Relaxed structures: F-43m ZnSe(110) on I41/amd HfSiO4(101)

4 cells of ZnSe(110) on 3 of HfSiO4(101), with [001] along [1-1-1]; the film is strained by +0.6% and −3.9% in the plane and +1.5% along its normal. The learned potential PET-MAD placed the film on the substrate, for up to three pairs of terminations. DFT then relaxed up to 6 Å on each side of the interface, with the rest of the substrate held and the rest of the film rigid, and the same atoms of each slab alone.

The interface (30 Hf, 120 O, 40 Se, 30 Si and 40 Zn atoms), relaxed in r2SCAN+rVV10:
260
Lattice="5.5123 0 0 -0.6751 15.8135 0 0 0 56" pbc="T T F"
O -0.031 1.599 7.198
O 3.131 4.772 7.197
O 1.581 6.87 7.198
O 4.744 10.043 7.197
O 3.194 12.141 7.198
O 0.844 15.314 7.197
Hf 4.502 3.33 7.368
Hf 0.602 8.601 7.368
Hf 2.214 13.872 7.368
O 2.877 2.126 7.657
O 4.489 7.397 7.657
O 0.589 12.668 7.657
Si 0.278 0.205 7.938
Si 1.891 5.476 7.938
Si 3.503 10.747 7.938
O 0.549 4.485 8.015
O 2.162 9.757 8.015
O 3.774 15.028 8.015
Si 2.955 2.187 9.235
Si 4.567 7.458 9.235
Si 0.667 12.729 9.235
O 4.289 3.175 9.381
O 0.389 8.446 9.381
O 2.001 13.717 9.381
O 0.404 0.3 9.617
O 2.016 5.571 9.617
O 3.629 10.842 9.617
O 3.137 0.805 10.045
O 1.688 2.768 10.045
O 4.75 6.077 10.045
O 3.301 8.039 10.045
O 0.85 11.348 10.045
O 4.913 13.31 10.045
Hf 0.305 4.306 10.332
Hf 1.918 9.577 10.332
Hf 3.53 14.848 10.332
Hf 1.39 1.03 11.406
Hf 3.002 6.301 11.406
Hf 4.614 11.572 11.406
O -0.039 2.537 11.755
O 4.026 4.492 11.755
O 1.573 7.808 11.755
O 0.126 9.763 11.755
O 3.186 13.079 11.755
O 1.739 15.034 11.755
O 1.267 5.015 12.019
O 2.879 10.287 12.019
O 4.491 15.558 12.019
O 2.858 2.115 12.509
Si 4.162 3.079 12.529
O 4.47 7.386 12.509
Si 0.262 8.351 12.529
O 0.57 12.657 12.509
Si 1.875 13.622 12.529
Si 1.406 5.118 13.632
Si 3.018 10.39 13.632
Si 4.631 15.661 13.632
O 1.097 0.812 13.651
O 2.71 6.083 13.651
O 4.322 11.354 13.651
O 4.301 3.182 14.142
O 0.401 8.454 14.142
O 2.014 13.725 14.142
O 4.002 0.392 14.428
O 1.545 3.712 14.428
O 0.102 5.663 14.428
O 3.158 8.983 14.428
O 1.714 10.934 14.428
O 4.77 14.255 14.428
Hf 2.55 1.886 14.734
Hf 4.162 7.158 14.734
Hf 0.262 12.429 14.734
Hf 5.306 3.925 15.837
Hf 1.406 9.197 15.837
Hf 3.018 14.468 15.837
O 2.241 0.149 16.143
O 0.798 2.1 16.143
O 3.854 5.42 16.143
O 2.41 7.371 16.143
O -0.046 10.691 16.143
O 4.023 12.642 16.143
O 3.554 2.63 16.43
O 5.167 7.901 16.43
O 1.267 13.172 16.43
Si 0.937 0.693 16.94
O 1.246 5 16.921
Si 2.55 5.965 16.94
O 2.858 10.271 16.921
Si 4.162 11.236 16.94
O 4.47 15.542 16.921
Si 3.693 2.733 18.043
Si -0.207 8.004 18.043
Si 1.406 13.275 18.043
O 4.997 3.697 18.063
O 1.097 8.969 18.063
O 2.71 14.24 18.063
O 1.076 0.797 18.553
O 2.689 6.068 18.553
O 4.301 11.339 18.553
O 3.833 1.326 18.84
O 2.389 3.277 18.84
O -0.067 6.598 18.84
O 4.002 8.548 18.84
O 1.545 11.869 18.84
O 0.102 13.819 18.84
Hf 0.937 4.772 19.146
Hf 2.55 10.043 19.146
Hf 4.162 15.314 19.146
Hf 2.081 1.54 20.249
Hf 3.693 6.811 20.249
Hf -0.207 12.082 20.249
O 0.629 3.034 20.555
O 4.698 4.985 20.555
O 2.241 8.305 20.555
O 0.798 10.256 20.555
O 3.854 13.577 20.555
O 2.41 15.527 20.555
O 0.329 0.244 20.841
O 1.942 5.515 20.841
O 3.554 10.786 20.841
O 3.533 2.614 21.332
O 5.146 7.885 21.332
O 1.246 13.156 21.332
Si 4.837 3.579 21.352
Si 0.937 8.85 21.352
Si 2.55 14.121 21.352
Si 0.469 0.347 22.454
O 1.773 1.312 22.474
Si 2.081 5.618 22.454
O 3.385 6.583 22.474
Si 3.693 10.889 22.454
O 4.997 11.854 22.474
O 4.974 3.676 22.971
O 1.069 8.944 22.971
O 2.674 14.219 22.968
O 4.669 0.896 23.232
O 0.77 6.154 23.24
O 3.835 9.474 23.224
O 2.378 11.425 23.233
O -0.085 14.744 23.229
O 2.222 4.211 23.252
Hf 3.236 2.377 23.589
Hf 4.851 7.669 23.561
Hf 0.932 12.935 23.575
Hf 0.445 4.392 24.635
Hf 2.074 9.702 24.648
Hf 3.651 14.933 24.653
O 3.09 7.876 24.906
O 2.927 0.675 24.961
O 1.507 2.633 25.003
O 4.533 5.903 24.958
O 0.651 11.187 24.975
O 4.692 13.133 24.965
O 4.295 3.144 25.35
O 0.355 8.368 25.347
O 1.892 13.685 25.303
O 0.317 0.238 25.622
O 3.569 10.745 25.628
O 1.894 5.536 25.684
Si 3.231 6.488 25.699
Si 1.643 1.216 25.796
Si 4.865 11.739 25.776
O 3.357 14.747 26.879
Si 4.378 3.194 27.009
Si 0.508 8.505 26.975
O 1.829 9.452 26.989
Si 2.011 13.777 26.957
O 0.167 4.215 27.139
O 3.321 6.628 27.293
O 1.686 1.243 27.382
O 4.948 11.774 27.374
Hf 0.051 0.028 27.689
O 4.6 1.78 27.709
O 3.09 3.909 27.658
O 4.703 9.085 27.741
O 2.299 12.363 27.651
O 0.748 14.411 27.708
Hf 1.744 5.298 27.765
O 0.661 7.102 27.833
Hf 3.29 10.698 27.795
Zn 4.35 7.451 28.777
Se 3.25 14.475 30.159
Se 3.069 6.19 30.29
Se 3.404 2.409 30.427
Se 3.408 10.319 30.429
Zn 4.367 12.449 30.751
Zn 4.468 4.394 31.02
Zn 4.763 0.654 31.147
Se 0.459 8.45 32.239
Zn 1.909 14.407 32.297
Zn 1.913 10.335 32.358
Se 0.566 12.417 32.42
Zn 2.268 2.614 32.529
Se 0.786 4.553 32.511
Zn 2.022 6.715 32.525
Se 1.071 0.518 32.601
Zn 4.889 8.539 34.388
Se 3.304 10.427 34.427
Zn 4.672 12.423 34.449
Se 3.151 14.352 34.432
Zn 5.115 0.556 34.55
Se 3.678 2.53 34.511
Zn 4.94 4.587 34.533
Se 3.483 6.52 34.461
Se 0.999 0.551 36.497
Zn 2.316 2.571 36.497
Se 0.83 4.505 36.497
Zn 2.147 6.524 36.497
Se 0.662 8.458 36.497
Zn 1.978 10.478 36.497
Se 0.493 12.412 36.497
Zn 1.81 14.431 36.497
Zn 5.157 0.594 38.522
Se 3.671 2.528 38.522
Zn 4.988 4.548 38.522
Se 3.502 6.482 38.522
Zn 4.819 8.501 38.522
Se 3.333 10.435 38.522
Zn 4.65 12.455 38.522
Se 3.165 14.388 38.522
Se 0.999 0.551 40.547
Zn 2.316 2.571 40.547
Se 0.83 4.505 40.547
Zn 2.147 6.524 40.547
Se 0.662 8.458 40.547
Zn 1.978 10.478 40.547
Se 0.493 12.412 40.547
Zn 1.81 14.431 40.547
Zn 5.157 0.594 42.572
Se 3.671 2.528 42.572
Zn 4.988 4.548 42.572
Se 3.502 6.482 42.572
Zn 4.819 8.501 42.572
Se 3.333 10.435 42.572
Zn 4.65 12.455 42.572
Se 3.165 14.388 42.572
Se 0.982 0.55 44.615
Zn 2.303 2.571 44.567
Se 0.813 4.503 44.615
Zn 2.134 6.524 44.567
Se 0.644 8.457 44.615
Zn 1.966 10.477 44.567
Se 0.475 12.41 44.615
Zn 1.797 14.431 44.567
Se 3.678 2.516 46.584
Se 3.509 6.469 46.584
Se 3.341 10.423 46.584
Se 3.172 14.376 46.584
Zn 5.178 0.578 46.705
Zn 5.009 4.531 46.705
Zn 4.84 8.485 46.705
Zn 4.671 12.438 46.705
Zn 1.904 2.578 48.171
Zn 1.735 6.531 48.171
Zn 1.567 10.484 48.171
Zn 1.398 14.438 48.171
Se 0.865 0.554 48.816
Se 0.696 4.508 48.816
Se 0.527 8.461 48.816
Se 0.358 12.415 48.816

The strained slab of F-43m ZnSe(110) alone (40 Se and 40 Zn atoms), relaxed in r2SCAN+rVV10:
80
Lattice="5.5123 0 0 -0.6751 15.8135 0 0 0 32" pbc="T T F"
Se 3.534 2.536 6.714
Se 3.364 6.487 6.714
Se 3.196 10.44 6.715
Se 3.029 14.394 6.716
Zn 4.744 0.605 7.36
Zn 4.575 4.559 7.358
Zn 4.406 8.51 7.359
Zn 4.237 12.463 7.36
Zn 2.338 2.558 8.83
Zn 2.17 6.512 8.831
Zn 2.001 10.465 8.831
Zn 1.832 14.419 8.831
Se 1.004 0.542 8.949
Se 0.837 4.497 8.948
Se 0.668 8.45 8.949
Se 0.499 12.403 8.949
Se 3.655 2.524 10.921
Se 3.488 6.478 10.921
Se 3.319 10.433 10.921
Se 3.149 14.385 10.921
Zn 5.148 0.592 10.971
Zn 4.98 4.545 10.97
Zn 4.811 8.499 10.97
Zn 4.643 12.453 10.97
Se 1.007 0.543 12.966
Zn 2.324 2.563 12.967
Se 0.838 4.497 12.966
Zn 2.155 6.516 12.967
Se 0.669 8.45 12.966
Zn 1.986 10.47 12.967
Se 0.5 12.404 12.966
Zn 1.817 14.423 12.967
Zn 5.164 0.586 14.992
Se 3.678 2.52 14.992
Zn 4.995 4.54 14.992
Se 3.51 6.474 14.992
Zn 4.827 8.493 14.992
Se 3.341 10.427 14.992
Zn 4.658 12.447 14.992
Se 3.172 14.38 14.992
Se 1.007 0.543 17.017
Zn 2.324 2.563 17.017
Se 0.838 4.497 17.017
Zn 2.155 6.516 17.017
Se 0.669 8.45 17.017
Zn 1.986 10.47 17.017
Se 0.5 12.404 17.017
Zn 1.817 14.423 17.017
Zn 5.164 0.586 19.042
Se 3.678 2.52 19.042
Zn 4.995 4.54 19.042
Se 3.51 6.474 19.042
Zn 4.827 8.493 19.042
Se 3.341 10.427 19.042
Zn 4.658 12.447 19.042
Se 3.172 14.38 19.042
Zn 2.311 2.563 21.037
Zn 2.142 6.516 21.037
Zn 1.973 10.469 21.037
Zn 1.804 14.423 21.037
Se 0.989 0.542 21.084
Se 0.82 4.495 21.084
Se 0.651 8.449 21.084
Se 0.483 12.402 21.084
Se 3.686 2.508 23.054
Se 3.517 6.461 23.054
Se 3.348 10.415 23.054
Se 3.179 14.368 23.054
Zn 5.185 0.57 23.175
Zn 5.016 4.523 23.175
Zn 4.847 8.477 23.175
Zn 4.679 12.43 23.175
Zn 1.912 2.57 24.641
Zn 1.743 6.523 24.641
Zn 1.574 10.476 24.641
Zn 1.405 14.43 24.641
Se 0.872 0.546 25.286
Se 0.703 4.5 25.286
Se 0.535 8.453 25.286
Se 0.366 12.407 25.286
